Relaxed structures from a DFT study of Co on Al's site in GaAl7N8 (Cm)

They can include metastable forms and reference structures, such as a clean host or a free molecule. Learned potentials proposed many of the starting structures, and made any amorphous part.

A periodic cell (Al27CoGa4N32, charge +2, atomic moments summing to 1.8 μB), relaxed in r2SCAN:
64
Lattice="-5.0094 -6.2314 -5.3961 5.0094 -6.2314 5.3961 -5.0098 -6.2314 5.3975" pbc="T T T"
Al -5.02 -7.79 -2.688
Al -2.485 -9.356 -1.799
N -4.394 -9.347 -1.832
Al -2.541 -6.272 -1.778
N -4.424 -6.24 -1.791
N -1.937 -12.452 0.006
N -6.931 -12.411 0.004
Al -4.956 -12.445 -0.005
N -7 -9.401 -0.002
Ga -4.962 -9.361 -0.003
N -1.882 -9.356 0.01
Al -5.008 -6.235 0.01
N -1.958 -6.237 0
Ga -0.006 -6.222 -0.003
N -1.904 -3.115 0.004
Co -7.495 -10.902 0.921
N -4.384 -10.932 0.926
Al -2.489 -10.9 0.917
N 0.7 -10.877 0.944
N -4.407 -7.774 0.919
Al -2.496 -7.796 0.911
N 0.612 -7.821 0.928
Al -2.509 -4.672 0.894
N 0.616 -4.644 0.918
N 0.605 -1.586 0.927
N -6.909 -14.017 2.709
Al -5.008 -14.008 2.699
N -1.908 -14.029 2.71
N -6.94 -10.913 2.69
Al -4.972 -10.9 2.698
N -1.874 -10.9 2.701
Al -5.008 -7.795 2.703
N -1.903 -7.787 2.71
Al -0.005 -7.789 2.711
N -1.892 -4.671 2.684
Al 0.007 -4.673 2.691
Al 0.018 -10.899 2.765
Al -2.531 -15.599 3.533
Al -2.502 -6.213 3.546
N -4.418 -15.58 3.588
N -4.394 -12.454 3.557
Al -2.489 -12.464 3.597
N -4.422 -9.35 3.595
Al -2.51 -9.344 3.594
N 0.625 -9.336 3.572
Al 2.5 -9.309 3.623
N -4.384 -6.228 3.552
N 0.591 -6.228 3.598
Al 2.5 -6.22 3.592
Al -5.001 -15.536 5.367
N -1.906 -12.478 5.4
Al -5.008 -9.356 5.397
N -1.958 -9.33 5.395
Ga -0.007 -9.342 5.406
Ga -5.011 -6.275 5.361
Al -2.523 -13.991 6.344
Al -2.507 -10.906 6.304
N 0.607 -10.936 6.314
Al -2.528 -7.805 6.337
Al 2.51 -7.791 6.304
N 0.604 -7.743 6.314
N -1.896 -14.016 8.109
N -1.902 -10.906 8.096
Al -0.009 -10.907 8.086

A periodic cell (Al27CoGa4N32, charge +2, atomic moments summing to 3.6 μB), relaxed in r2SCAN:
64
Lattice="-5.0094 -6.2314 -5.3961 5.0094 -6.2314 5.3961 -5.0098 -6.2314 5.3975" pbc="T T T"
Al -5.015 -7.793 -2.688
Al -2.482 -9.357 -1.798
N -4.393 -9.348 -1.827
Al -2.527 -6.273 -1.785
N -4.417 -6.236 -1.799
N -6.916 -12.453 0.012
Al -4.967 -12.463 0.003
N -1.939 -12.453 0.008
N -7.009 -9.364 0.003
Ga -4.968 -9.361 0.001
N -1.891 -9.35 0.01
Al -5.006 -6.229 0.007
N -1.959 -6.233 -0.002
Ga -0.007 -6.215 -0.002
N -1.899 -3.117 0.002
Co -7.519 -10.896 0.91
N -4.389 -10.938 0.922
Al -2.494 -10.897 0.911
N 0.661 -10.847 0.927
N -4.41 -7.769 0.917
Al -2.498 -7.791 0.909
N 0.608 -7.809 0.926
Al -2.506 -4.672 0.899
N 0.617 -4.642 0.925
N 0.613 -1.586 0.927
N -6.906 -14.024 2.707
Al -5.006 -14.014 2.698
N -1.902 -14.026 2.706
N -6.935 -10.916 2.692
Al -4.968 -10.912 2.697
N -1.882 -10.901 2.697
Al -5.007 -7.793 2.701
N -1.905 -7.791 2.706
Al -0.004 -7.786 2.708
N -1.895 -4.669 2.696
Al 0.005 -4.674 2.698
Al 0.007 -10.898 2.764
Al -2.529 -15.587 3.543
N -4.417 -15.578 3.591
N -4.391 -12.46 3.558
Al -2.486 -12.465 3.598
N -4.428 -9.354 3.592
Al -2.51 -9.345 3.594
N 0.626 -9.337 3.565
Al 2.506 -9.309 3.617
N -4.381 -6.228 3.558
Al -2.493 -6.221 3.563
N 0.59 -6.23 3.605
Al 2.501 -6.221 3.592
Al -5.01 -15.52 5.367
N -1.902 -12.469 5.397
Al -5.004 -9.359 5.399
N -1.956 -9.342 5.392
Ga -0.004 -9.35 5.404
Ga -5.012 -6.283 5.363
Al -2.525 -13.975 6.335
Al -2.504 -10.908 6.304
N 0.611 -10.937 6.32
Al -2.511 -7.815 6.33
N 0.614 -7.754 6.316
Al 2.513 -7.797 6.306
N -1.895 -14.013 8.104
N -1.903 -10.909 8.098
Al -0.006 -10.905 8.092

A periodic cell (Al27CoGa4N32, charge -2, atomic moments summing to 1.9 μB), relaxed in r2SCAN:
64
Lattice="-5.0094 -6.2314 -5.3961 5.0094 -6.2314 5.3961 -5.0098 -6.2314 5.3975" pbc="T T T"
Al -5.01 -7.788 -2.7
N -4.378 -9.351 -1.857
Al -2.49 -9.342 -1.81
N -4.433 -6.238 -1.787
Al -2.518 -6.216 -1.83
Al -2.485 -3.109 -1.779
N -6.945 -9.253 -0.071
Ga -5.056 -9.362 -0.006
N -1.922 -9.332 -0.02
Al -5.009 -6.236 0.008
N -1.97 -6.247 0.009
Ga -0.02 -6.236 -0.013
N -1.9 -3.094 0.033
N -4.375 -10.936 0.923
Al -2.463 -10.899 0.904
N 0.411 -10.867 0.903
N -4.401 -7.761 0.924
Al -2.515 -7.802 0.895
N 0.61 -7.815 0.914
Al -2.5 -4.67 0.892
N 0.605 -4.644 0.912
N 0.608 -1.589 0.919
Co -7.514 -10.983 1.117
N -6.898 -14.024 2.706
Al -5.004 -14.015 2.698
N -1.893 -14.011 2.685
Al -4.982 -10.904 2.717
N -1.912 -10.897 2.728
Al 0.016 -10.906 2.678
Al -5.005 -7.79 2.7
N -1.894 -7.808 2.67
Al -0.001 -7.794 2.692
N -1.899 -4.668 2.682
Al -0.004 -4.672 2.695
N -6.808 -10.889 2.936
N -4.384 -6.232 3.542
N -4.418 -15.575 3.58
Al -2.508 -15.578 3.6
N -4.359 -12.478 3.565
Al -2.472 -12.466 3.609
N -4.393 -9.326 3.607
Al -2.499 -9.335 3.607
N 0.622 -9.342 3.567
Al -2.48 -6.235 3.593
N 0.607 -6.228 3.57
Al 2.499 -6.232 3.584
N -1.837 -6.361 5.286
Ga -5.001 -18.677 5.396
Al -5.004 -15.584 5.391
N -1.901 -12.445 5.416
N -1.963 -9.353 5.414
Al -5.005 -9.338 5.398
Ga -0.018 -9.336 5.4
Al -0.008 -6.23 5.388
N 3.033 -6.242 5.375
Al -2.502 -14.038 6.289
Al -2.509 -10.903 6.304
N 0.613 -10.934 6.316
N 0.622 -7.76 6.323
Al 2.507 -7.777 6.304
Al -2.502 -7.725 6.298
N -1.896 -14.014 8.098
N -1.894 -10.908 8.095
Al 0.007 -10.905 8.099

A periodic cell (Al27CoGa4N32, charge -4), relaxed in r2SCAN:
64
Lattice="-5.0094 -6.2314 -5.3961 5.0094 -6.2314 5.3961 -5.0098 -6.2314 5.3975" pbc="T T T"
Al -5.017 -7.831 -2.68
Al -2.47 -3.116 -1.981
N -4.396 -9.371 -1.795
Al -2.51 -9.354 -1.768
N -4.44 -6.274 -1.783
Al -2.54 -6.303 -1.756
N -7.036 -9.103 -0.291
Al -5.012 -12.465 0.004
Ga -9.923 -12.44 0.01
N -1.851 -9.344 -0.005
Al -5.034 -6.28 0.013
N -1.96 -6.289 0.041
N -1.907 -3.099 -0.029
Ga -5.206 -9.457 0.22
Al -2.496 -4.68 0.838
N -4.2 -11.062 0.914
Al -2.363 -10.922 0.926
N 0.532 -10.87 0.929
N -4.372 -7.765 0.928
Al -2.499 -7.838 0.919
N 0.592 -7.783 0.929
N 0.6 -4.639 0.916
N 0.633 -1.614 0.93
Co -7.214 -10.31 1.23
N -1.894 -13.993 2.609
Al -5.091 -10.852 2.589
N -1.899 -4.68 2.637
N -6.915 -14.05 2.708
Al -5.015 -14.003 2.686
Al 0.077 -10.906 2.691
Al -5.011 -7.813 2.69
N -1.888 -7.821 2.694
Al 0.002 -7.788 2.7
Al -0.003 -4.658 2.711
N -1.847 -10.912 2.756
N -6.868 -11.031 3.026
N -4.446 -15.585 3.532
Al -2.547 -15.562 3.456
N -4.369 -12.461 3.538
N -4.346 -6.234 3.537
Al -2.48 -12.484 3.613
Al -2.49 -9.363 3.611
N -4.376 -9.343 3.606
N 0.615 -9.328 3.576
Al -2.455 -6.233 3.613
N 0.606 -6.218 3.578
Al 2.502 -6.173 3.629
N -1.821 -6.382 5.312
Al -4.898 -15.589 5.402
Ga -5.019 -12.464 5.361
N -1.917 -12.462 5.436
N -1.957 -9.377 5.423
Ga -0.006 -9.353 5.392
Al -5.018 -9.347 5.375
N 3.128 -6.231 5.38
Al 2.523 -7.772 6.237
N 0.613 -10.959 6.3
Al -2.514 -10.925 6.311
Al -2.482 -7.764 6.29
N 0.633 -7.785 6.313
Al -2.507 -14.139 6.383
N -1.899 -10.884 8.099
Al 0 -10.928 8.084
N -1.861 -13.869 8.174

A periodic cell (Al27CoGa4N32, charge -3, atomic moments summing to 1.2 μB), relaxed in r2SCAN:
64
Lattice="-5.0094 -6.2314 -5.3961 5.0094 -6.2314 5.3961 -5.0098 -6.2314 5.3975" pbc="T T T"
Al -5.017 -7.796 -2.694
Al -2.56 -6.193 -1.968
N -4.38 -9.362 -1.856
Al -7.507 -9.354 -1.788
Al -2.492 -9.348 -1.804
Al -2.492 -3.134 -1.849
N -4.49 -6.271 -1.74
N -6.938 -9.254 -0.067
Al -5.016 -12.445 -0.008
Ga -5.065 -9.371 0.006
N -1.923 -9.323 -0.02
N -1.99 -6.242 -0.041
Ga -0.041 -6.233 -0.039
N -1.917 -3.095 0.007
N 0.344 -10.869 0.845
N -4.337 -10.934 0.917
Al -2.424 -10.897 0.911
N -4.398 -7.768 0.936
Al -2.516 -7.786 0.876
N 0.6 -7.807 0.91
Al -2.507 -4.673 0.861
N 0.597 -4.647 0.903
N 0.579 -1.612 0.916
Co -7.717 -11.094 1.337
N -6.863 -14.065 2.726
Al -4.988 -14.014 2.7
N -1.896 -14.022 2.68
Al -4.91 -10.898 2.715
N -1.881 -10.892 2.737
Al 0.101 -10.925 2.656
Al -4.997 -7.797 2.704
N -1.889 -7.793 2.658
Al -0.002 -7.794 2.69
N -1.9 -4.667 2.66
Al -0.007 -4.673 2.684
N -6.688 -10.87 2.968
N -4.377 -6.235 3.536
N -4.403 -15.577 3.576
N -4.318 -12.485 3.565
Al -2.433 -12.466 3.618
N -4.349 -9.314 3.611
Al -2.464 -9.324 3.618
N 0.606 -9.329 3.584
Al -2.472 -6.226 3.591
N 0.608 -6.226 3.563
Al 2.498 -6.236 3.583
N -1.832 -6.314 5.284
Al -5.009 -15.566 5.375
Al -0.018 -12.475 5.431
N -1.916 -12.442 5.443
Al -5.019 -9.35 5.378
N -1.976 -9.312 5.441
Ga -0.034 -9.322 5.409
Ga -5.011 -6.242 5.384
N 3.028 -6.249 5.371
Al -2.508 -14.065 6.3
Al -2.514 -10.884 6.306
N 0.605 -10.928 6.319
Al 2.505 -7.786 6.295
N 0.624 -7.746 6.322
Al -2.53 -7.634 6.35
N -1.886 -14.003 8.1
N -1.894 -10.912 8.1
Al 0.008 -10.903 8.102

A periodic cell (Al27CoGa4N32, charge -1, atomic moments summing to 2.7 μB), relaxed in r2SCAN:
64
Lattice="-5.0094 -6.2314 -5.3961 5.0094 -6.2314 5.3961 -5.0098 -6.2314 5.3975" pbc="T T T"
Al -5.005 -7.787 -2.696
N -4.378 -9.346 -1.847
Al -2.489 -9.343 -1.805
N -4.417 -6.231 -1.795
Al -2.506 -6.224 -1.794
Al -2.48 -3.121 -1.791
N -6.937 -9.255 -0.055
Ga -0.007 -12.457 0.001
Ga -5.026 -9.346 -0.001
N -1.916 -9.338 -0.008
Al 0 -9.349 0.003
Al -5.001 -6.232 0.006
N -1.956 -6.239 0.018
Ga -0.005 -6.233 -0.002
N -1.899 -3.106 0.023
Co -7.526 -10.909 0.913
N -4.393 -10.936 0.924
Al -2.492 -10.9 0.906
N 0.48 -10.873 0.922
N -4.392 -7.754 0.928
Al -2.506 -7.798 0.905
N 0.615 -7.818 0.921
Al -2.498 -4.669 0.907
N 0.61 -4.642 0.922
N 0.616 -1.588 0.922
N -6.907 -14.014 2.703
Al -5.007 -14.016 2.703
N -1.892 -14.011 2.689
Al -5.01 -10.907 2.71
N -1.912 -10.9 2.715
Al -0.004 -10.902 2.701
Al -5.005 -7.788 2.703
N -1.894 -7.806 2.688
Al 0.003 -7.795 2.7
N -1.899 -4.669 2.701
Al 0 -4.67 2.703
N -6.868 -10.908 2.822
N -4.419 -15.576 3.593
Al -2.509 -15.568 3.591
N -4.373 -12.47 3.565
Al -2.483 -12.463 3.603
N -4.408 -9.338 3.603
Al -2.51 -9.345 3.599
N 0.627 -9.346 3.565
N -4.383 -6.232 3.556
Al -2.482 -6.241 3.598
N 0.599 -6.23 3.584
Al 2.496 -6.233 3.588
N -1.863 -6.329 5.342
N -1.897 -12.446 5.406
N -1.955 -9.363 5.401
Al -5.003 -9.343 5.4
Ga -0.005 -9.345 5.399
Al -0.001 -6.235 5.396
N 3.037 -6.236 5.385
Al -2.498 -14.015 6.298
Al -2.505 -10.908 6.306
N 0.617 -10.935 6.321
Al -2.496 -7.784 6.295
N 0.62 -7.763 6.325
Al 2.507 -7.785 6.301
N -1.897 -14.016 8.1
N -1.895 -10.908 8.099
Al 0.006 -10.907 8.102

A periodic cell (Al27CoGa4N32, charge +1, atomic moments summing to 0.9 μB), relaxed in r2SCAN:
64
Lattice="-5.0094 -6.2314 -5.3961 5.0094 -6.2314 5.3961 -5.0098 -6.2314 5.3975" pbc="T T T"
Al -5.013 -7.795 -2.689
Al -2.482 -9.353 -1.799
N -4.386 -9.349 -1.831
Al -2.528 -6.255 -1.785
N -4.419 -6.24 -1.794
N -1.942 -12.454 0.006
N -6.931 -12.431 -0.014
Al -4.98 -12.448 0.001
N -6.991 -9.382 -0.016
Ga -4.996 -9.358 -0.002
N -1.883 -9.354 0.01
Al -5.005 -6.236 0.007
N -1.958 -6.236 0.003
Ga -0.005 -6.225 -0.001
N -1.903 -3.11 0.008
Co -7.482 -10.907 0.929
N -4.395 -10.933 0.93
Al -2.498 -10.9 0.912
N 0.678 -10.876 0.925
N -4.404 -7.771 0.919
Al -2.498 -7.796 0.908
N 0.608 -7.816 0.927
Al -2.505 -4.67 0.896
N 0.615 -4.642 0.921
N 0.607 -1.588 0.926
N -6.909 -14.014 2.707
Al -5.009 -14.01 2.7
N -1.903 -14.028 2.708
N -6.93 -10.906 2.731
Al -4.993 -10.905 2.709
N -1.873 -10.9 2.698
Al 0.027 -10.902 2.737
Al -5.009 -7.793 2.701
N -1.902 -7.789 2.707
Al -0.003 -7.786 2.708
N -1.897 -4.669 2.687
Al 0.004 -4.671 2.696
N -4.39 -6.229 3.549
N -4.422 -15.578 3.585
Al -2.531 -15.593 3.552
N -4.385 -12.458 3.559
Al -2.484 -12.464 3.596
N -4.419 -9.349 3.597
Al -2.509 -9.345 3.593
N 0.623 -9.336 3.567
Al 2.506 -9.321 3.617
Al -2.504 -6.217 3.559
N 0.592 -6.227 3.601
Al 2.502 -6.224 3.593
Al -4.988 -15.553 5.38
N -1.903 -12.476 5.401
Al -5.005 -9.352 5.4
N -1.958 -9.335 5.396
Ga -0.006 -9.344 5.401
Ga -5.004 -6.254 5.377
Al -2.523 -14.007 6.329
Al -2.507 -10.908 6.304
N 0.609 -10.936 6.314
Al -2.522 -7.795 6.326
Al 2.509 -7.789 6.305
N 0.606 -7.747 6.314
N -1.899 -14.018 8.104
N -1.903 -10.908 8.096
Al -0.008 -10.906 8.089

A periodic cell (Al27CoGa4N32, charge +1, atomic moments summing to 2.7 μB), relaxed in r2SCAN:
64
Lattice="-5.0094 -6.2314 -5.3961 5.0094 -6.2314 5.3961 -5.0098 -6.2314 5.3975" pbc="T T T"
Al -5.01 -7.793 -2.688
Al -2.483 -9.353 -1.797
N -4.386 -9.348 -1.832
Al -2.522 -6.254 -1.792
N -4.416 -6.235 -1.797
N -1.938 -12.452 0.008
Ga -4.995 -9.362 -0.002
N -6.996 -9.339 -0.002
N -1.89 -9.349 0.006
Al -5.006 -6.233 0.006
N -1.961 -6.231 -0.001
Ga -0.008 -6.218 -0.002
N -1.9 -3.111 0.008
Co -7.5 -10.913 0.905
N -4.394 -10.94 0.923
Al -2.499 -10.894 0.91
N 0.643 -10.841 0.929
N -4.407 -7.77 0.918
Al -2.501 -7.794 0.904
N 0.603 -7.805 0.927
Al -2.505 -4.67 0.9
N 0.614 -4.64 0.925
N 0.616 -1.586 0.927
N -6.906 -14.021 2.708
Al -5.006 -14.014 2.699
N -1.898 -14.026 2.707
N -6.922 -10.906 2.723
Al -4.988 -10.915 2.7
N -1.882 -10.902 2.697
Al 0.015 -10.898 2.743
Al -5.009 -7.795 2.7
N -1.905 -7.795 2.7
Al -0.006 -7.787 2.706
N -1.897 -4.668 2.696
Al 0.003 -4.671 2.7
N -4.418 -15.576 3.588
Al -2.526 -15.585 3.562
N -4.383 -12.463 3.56
Al -2.484 -12.463 3.597
N -4.423 -9.354 3.595
Al -2.51 -9.348 3.593
N 0.622 -9.336 3.566
Al 2.506 -9.321 3.614
N -4.384 -6.23 3.556
Al -2.492 -6.226 3.568
N 0.591 -6.23 3.603
Al 2.5 -6.224 3.595
Al -5 -15.536 5.377
N -1.902 -12.466 5.399
Al -5.003 -9.352 5.4
N -1.957 -9.35 5.394
Ga -0.005 -9.348 5.402
Ga -5.004 -6.26 5.377
N -1.903 -6.254 5.385
Al 0.024 -6.234 5.399
Al -2.528 -13.988 6.325
Al -2.505 -10.91 6.305
N 0.612 -10.938 6.319
Al -2.505 -7.809 6.323
N 0.616 -7.755 6.317
Al 2.513 -7.791 6.307
N -1.9 -14.013 8.104
N -1.901 -10.909 8.099
Al -0.004 -10.905 8.093

A periodic cell (Al27CoGa4N32, charge +1, atomic moments summing to 4.4 μB), relaxed in r2SCAN:
64
Lattice="-5.0094 -6.2314 -5.3961 5.0094 -6.2314 5.3961 -5.0098 -6.2314 5.3975" pbc="T T T"
Al -5.012 -7.792 -2.692
Al -2.486 -9.351 -1.799
N -4.387 -9.346 -1.834
Al -2.523 -6.257 -1.793
N -4.418 -6.233 -1.799
Al -4.973 -12.46 0.004
N -1.953 -12.461 0.003
N -6.964 -9.336 -0.002
Ga -4.98 -9.347 0.001
N -1.897 -9.348 0.006
Al -5.004 -6.229 0.007
N -1.957 -6.23 -0.001
Ga -0.005 -6.225 -0.001
N -1.902 -3.115 0.004
Co -7.514 -10.906 0.909
N -4.391 -10.933 0.923
Al -2.496 -10.901 0.909
N 0.61 -10.878 0.92
N -4.398 -7.759 0.923
Al -2.499 -7.791 0.907
N 0.612 -7.818 0.924
Al -2.505 -4.669 0.902
N 0.615 -4.643 0.923
N 0.612 -1.589 0.925
N -6.906 -14.019 2.705
Al -5.006 -14.015 2.702
N -1.9 -14.025 2.706
N -6.905 -10.906 2.717
Al -4.977 -10.905 2.702
N -1.894 -10.9 2.702
Al -0.003 -10.903 2.735
Al -5.006 -7.787 2.702
N -1.9 -7.793 2.703
Al -0.001 -7.789 2.705
N -1.896 -4.669 2.7
Al 0.004 -4.671 2.7
N -4.417 -15.578 3.596
Al -2.523 -15.583 3.566
N -4.387 -12.461 3.56
Al -2.488 -12.463 3.598
N -4.422 -9.346 3.597
Al -2.513 -9.344 3.594
N 0.624 -9.345 3.56
Al 2.51 -9.318 3.61
N -4.383 -6.229 3.56
Al -2.495 -6.226 3.571
N 0.591 -6.23 3.598
Al 2.498 -6.224 3.593
Al -5.009 -15.551 5.383
N -1.901 -12.464 5.399
Al -5.005 -9.354 5.4
N -1.957 -9.346 5.394
Ga -0.005 -9.347 5.401
Ga -5.023 -6.265 5.377
N -1.899 -6.245 5.394
Al -2.513 -13.991 6.323
Al -2.504 -10.908 6.304
N 0.612 -10.934 6.32
Al -2.512 -7.809 6.321
N 0.612 -7.757 6.319
Al 2.508 -7.794 6.306
N -1.896 -14.012 8.102
N -1.9 -10.907 8.099
Al -0.003 -10.906 8.096

A periodic cell (Al27CoGa4N32, atomic moments summing to 3.6 μB), relaxed in r2SCAN:
64
Lattice="-5.0094 -6.2314 -5.3961 5.0094 -6.2314 5.3961 -5.0098 -6.2314 5.3975" pbc="T T T"
Al -5.012 -7.809 -2.702
N -4.382 -9.356 -1.838
Al -2.487 -9.346 -1.802
N -4.421 -6.288 -1.768
Al -2.516 -6.231 -1.806
Al -2.465 -3.114 -1.8
Ga 0 -12.459 0.001
N -6.962 -9.343 -0.004
Ga -5.011 -9.347 -0.002
N -1.904 -9.348 0.003
Al -5.009 -6.236 0.021
N -1.961 -6.232 -0.002
Ga -0.009 -6.228 -0.003
N -1.895 -3.116 0.007
Al -7.49 -10.909 0.903
N -4.396 -10.936 0.918
Al -2.501 -10.907 0.901
N 0.643 -10.852 0.874
N -4.396 -7.766 0.931
Al -2.505 -7.794 0.905
N 0.613 -7.815 0.918
Al -2.502 -4.67 0.904
N 0.614 -4.643 0.92
N 0.616 -1.586 0.919
N -6.909 -14.016 2.7
Al -5.01 -14.017 2.694
N -1.9 -14.03 2.699
N -6.901 -10.911 2.703
Al -4.998 -10.907 2.701
N -1.956 -10.914 2.709
Co 0.004 -10.907 2.705
Al -5.003 -7.785 2.707
N -1.9 -7.795 2.701
Al -0.003 -7.774 2.693
N -1.898 -4.67 2.699
Al 0.001 -4.671 2.698
N -4.418 -15.573 3.586
Al -2.515 -15.582 3.592
N -4.393 -12.468 3.561
Al -2.499 -12.48 3.604
N -4.419 -9.345 3.6
Al -2.513 -9.345 3.599
N 0.657 -9.295 3.564
N -4.381 -6.227 3.56
Al -2.485 -6.23 3.596
N 0.596 -6.223 3.593
Al 2.5 -6.23 3.59
Al -5.009 -15.562 5.386
N -1.905 -12.464 5.403
Al -4.999 -9.346 5.401
N -1.953 -9.346 5.397
Ga -0.002 -9.348 5.39
N -1.894 -6.235 5.396
Al 0.012 -6.232 5.394
N 3.058 -6.232 5.392
Al -2.502 -14.019 6.304
Al -2.502 -10.908 6.301
N 0.613 -10.933 6.317
Al -2.5 -7.784 6.301
N 0.616 -7.758 6.314
Al 2.508 -7.792 6.298
N -1.891 -14.012 8.096
N -1.896 -10.907 8.096
Al 0.003 -10.905 8.098

A periodic cell (Al27CoGa4N32, charge +2), relaxed in r2SCAN:
64
Lattice="-5.0094 -6.2314 -5.3961 5.0094 -6.2314 5.3961 -5.0098 -6.2314 5.3975" pbc="T T T"
Al -5.028 -7.822 -2.728
Al -7.517 -9.362 -1.792
N -4.378 -9.329 -1.825
Al -2.48 -9.342 -1.799
N -4.43 -6.167 -1.833
Al -2.449 -6.218 -1.807
Al -2.424 -3.13 -1.802
N -6.911 -12.457 0.019
Al -4.996 -12.466 0.009
N -6.973 -9.356 0.016
Ga -5.009 -9.345 0.008
N -1.897 -9.338 0.009
Al -0.014 -9.299 0.004
N -1.96 -6.227 -0.005
N -1.9 -3.118 -0.001
Ga -0.025 -0.05 -0.006
Al -7.452 -10.911 0.933
N -4.369 -10.935 0.93
Al -2.487 -10.9 0.857
Al -2.507 -7.784 0.903
N 0.619 -7.809 0.922
N -4.399 -7.746 0.915
Al -2.491 -4.668 0.918
N 0.612 -4.644 0.928
N 0.622 -1.594 0.921
N 0.594 -10.878 1.012
N -6.901 -14.008 2.71
Al -4.992 -14.024 2.708
N -1.897 -14.036 2.703
N -6.871 -10.909 2.709
Al -4.978 -10.907 2.704
N -1.815 -10.902 2.704
Co 0.01 -10.899 2.712
Al -4.996 -7.783 2.706
N -1.9 -7.783 2.702
Al -0.022 -7.758 2.667
N -1.888 -4.67 2.709
Al 0.006 -4.67 2.708
N 0.608 -9.411 3.528
N -4.413 -15.586 3.622
N -4.353 -12.459 3.555
Al -2.47 -12.51 3.627
N -4.39 -9.35 3.592
Al -2.499 -9.301 3.621
N -4.379 -6.224 3.584
Al -2.481 -6.217 3.609
N 0.597 -6.249 3.605
Al 2.502 -6.233 3.592
N -1.898 -12.462 5.413
Ga -5.006 -12.45 5.393
Al -0.014 -12.438 5.448
Al -4.993 -9.359 5.399
Ga -0.026 -9.367 5.446
N -1.953 -9.348 5.407
N 3.057 -6.239 5.399
Al -2.498 -14.02 6.313
Al -2.51 -10.909 6.318
N 0.621 -10.93 6.338
Al -2.494 -7.782 6.312
N 0.615 -7.772 6.31
Al 2.507 -7.802 6.301
N -1.897 -14.025 8.109
N -1.899 -10.908 8.107
Al -0.002 -10.905 8.12

A periodic cell (Al27CoGa4N32, charge +2, atomic moments summing to 1.8 μB), relaxed in r2SCAN:
64
Lattice="-5.0094 -6.2314 -5.3961 5.0094 -6.2314 5.3961 -5.0098 -6.2314 5.3975" pbc="T T T"
Al -5.026 -7.835 -2.716
N -4.387 -9.35 -1.827
Al -2.492 -9.346 -1.808
N -4.473 -6.23 -1.776
Al -2.484 -6.225 -1.807
Al -2.433 -3.133 -1.807
N -6.917 -12.453 0.007
N -6.977 -9.352 0.005
Ga -5.013 -9.35 0.006
N -1.91 -9.334 0.001
N -1.968 -6.228 -0.013
N -1.905 -3.117 -0.005
Ga -0.021 -0.034 -0.003
Al -2.488 -10.901 0.85
Al -7.464 -10.906 0.919
N -4.373 -10.94 0.928
N -4.409 -7.766 0.936
Al -2.52 -7.785 0.899
N 0.612 -7.802 0.908
Al -2.498 -4.67 0.91
N 0.608 -4.643 0.921
N 0.619 -1.585 0.922
N 0.594 -10.809 0.96
N -6.913 -14.006 2.706
Al -5.002 -14.017 2.686
N -1.899 -14.035 2.697
N -6.891 -10.916 2.703
Al -4.992 -10.909 2.698
N -1.817 -10.914 2.701
Co 0.035 -10.933 2.699
Al -5.004 -7.788 2.717
N -1.91 -7.788 2.695
Al -0.03 -7.753 2.656
N -1.896 -4.67 2.7
Al -0.001 -4.675 2.701
N -4.358 -12.458 3.544
N 0.606 -9.382 3.486
N -4.419 -15.569 3.593
Al -2.516 -15.591 3.593
Al -2.473 -12.51 3.623
N -4.395 -9.357 3.594
Al -2.502 -9.307 3.62
N -4.388 -6.216 3.581
Al -2.488 -6.218 3.598
N 0.593 -6.248 3.594
Al 2.497 -6.231 3.584
Al -5.034 -15.516 5.366
N -1.903 -12.465 5.41
Ga -5.014 -12.442 5.378
Al -4.998 -9.353 5.398
Ga -0.022 -9.371 5.423
N -1.95 -9.345 5.401
Al 0.009 -6.232 5.392
N 3.061 -6.236 5.391
Al -0.015 -12.464 5.461
Al -2.504 -14.02 6.307
Al -2.51 -10.908 6.309
N 0.617 -10.933 6.325
Al -2.496 -7.778 6.306
N 0.613 -7.771 6.29
Al 2.507 -7.798 6.294
N -1.905 -14.028 8.104
N -1.902 -10.908 8.099
Al -0.006 -10.896 8.107

A periodic cell (Al27CoGa4N32, charge +2, atomic moments summing to 3.6 μB), relaxed in r2SCAN:
64
Lattice="-5.0094 -6.2314 -5.3961 5.0094 -6.2314 5.3961 -5.0098 -6.2314 5.3975" pbc="T T T"
Al -5.03 -7.825 -2.718
Al -7.523 -9.363 -1.803
N -4.385 -9.341 -1.829
Al -2.489 -9.344 -1.806
N -4.445 -6.212 -1.794
Al -2.467 -6.217 -1.804
Al -2.441 -3.114 -1.799
N -6.921 -12.453 0.01
N -6.975 -9.35 0.005
Ga -5.011 -9.346 0.001
N -1.9 -9.341 0.001
N -1.961 -6.23 -0.006
N -1.9 -3.116 -0.001
Ga -0.027 -0.045 -0.025
Al -2.504 -10.904 0.844
Al -7.467 -10.902 0.919
N -4.386 -10.937 0.924
N 0.581 -10.861 0.943
N -4.401 -7.757 0.919
Al -2.509 -7.79 0.899
N 0.616 -7.814 0.914
Al -2.494 -4.668 0.911
N 0.612 -4.642 0.923
N 0.619 -1.586 0.922
N -6.915 -14.006 2.705
Al -5.004 -14.02 2.698
N -1.902 -14.036 2.698
N -6.896 -10.903 2.705
Al -4.996 -10.909 2.7
N -1.868 -10.934 2.68
Co -0.005 -10.912 2.696
Al -5.001 -7.786 2.7
N -1.895 -7.793 2.696
Al -0.008 -7.761 2.671
N -1.894 -4.672 2.701
Al 0 -4.671 2.7
N 0.631 -9.368 3.545
N -4.419 -15.576 3.599
N -4.374 -12.46 3.555
Al -2.49 -12.518 3.621
N -4.403 -9.354 3.591
Al -2.511 -9.303 3.615
N -4.382 -6.225 3.564
Al -2.483 -6.221 3.598
N 0.595 -6.238 3.598
Al 2.498 -6.23 3.581
Al -5.022 -15.533 5.375
N -1.9 -12.462 5.404
Al -0.01 -12.454 5.444
Ga -5.01 -12.449 5.394
Al -4.999 -9.355 5.4
N -1.951 -9.35 5.395
Ga -0.014 -9.357 5.432
Al 0.006 -6.232 5.394
N 3.054 -6.24 5.389
Al -2.501 -14.018 6.305
Al -2.508 -10.91 6.308
N 0.62 -10.933 6.323
Al -2.497 -7.779 6.304
N 0.61 -7.76 6.309
Al 2.504 -7.799 6.298
N -1.896 -14.02 8.098
N -1.9 -10.905 8.098
Al -0.002 -10.9 8.104
